Relaxed structures from a DFT study of a free-standing (110) film of 5 cation layers cut from polar orthorhombic (Pca21) Hf0.5Zr0.5O2; polar axis c, Hf and Zr in alternate planes, bare

They can include metastable forms, forms that only their symmetry keeps from distorting, and reference structures, such as a clean host or a free molecule. Many lattices were held, and may come from another functional. Learned potentials proposed many of the starting structures, and made any amorphous part.

A film (5 Hf, 20 O and 5 Zr atoms), relaxed in r2SCAN+rVV10:
30
Lattice="5.0607 0 0 0 7.2744 0 0 0 22.3" pbc="T T F"
O 2.852 0.872 7
O 0.015 5.267 6.981
O 2.457 5.365 7.182
Zr 1.198 3.675 7.4
O 0.382 1.739 7.518
Hf 1.285 7.011 7.463
O 3.011 3.278 8.302
Zr 3.726 1.424 8.741
Hf 3.742 5.223 8.767
O 5.011 6.89 9.08
O 0.462 4.072 9.194
O 2.461 6.975 9.182
O 5.035 1.766 10.562
O 3.018 4.657 10.614
O 2.482 1.906 10.676
Zr 1.216 0.045 10.865
Hf 1.262 3.578 11.006
O 0.538 5.535 11.564
O 3.096 7.045 11.893
Hf 3.767 1.724 12.336
O 5.017 3.374 12.665
Zr 3.706 5.268 12.711
O 0.592 0.712 12.797
O 2.492 3.479 12.839
O 3.237 1.123 14.173
O 2.232 5.695 14.307
Zr 1.102 3.91 14.351
O 4.77 5.29 14.44
Hf 1.508 0.387 14.481
O 0.966 2.156 15.319

A film (5 Hf, 20 O and 5 Zr atoms), relaxed in r2SCAN+rVV10:
30
Lattice="5.0607 0 0 0 7.2744 0 0 0 22.4" pbc="T T F"
O 2.886 0.852 7.026
O 0.026 5.275 6.989
O 2.461 5.369 7.181
Zr 1.208 3.675 7.414
O 0.403 1.735 7.529
Hf 1.3 7.02 7.488
O 3.026 3.27 8.287
Hf 3.762 5.233 8.737
Zr 3.748 1.426 8.764
O 5.025 6.889 9.102
O 0.466 4.065 9.201
O 2.472 6.987 9.215
O 5.055 1.757 10.576
O 3.025 4.643 10.563
O 2.512 1.913 10.732
Zr 1.232 0.087 10.91
Hf 1.274 3.545 11.022
O 0.564 5.539 11.563
O 3.062 7.06 11.977
Hf 3.782 1.749 12.425
Zr 3.772 5.235 12.521
O 5.021 3.37 12.615
O 0.578 0.72 12.862
O 2.433 3.605 12.874
O 3.247 1.211 14.251
O 4.364 5.09 14.379
Zr 1.012 4.112 14.457
Hf 1.471 0.606 14.63
O 1.753 5.927 14.96
O 0.923 2.378 15.411
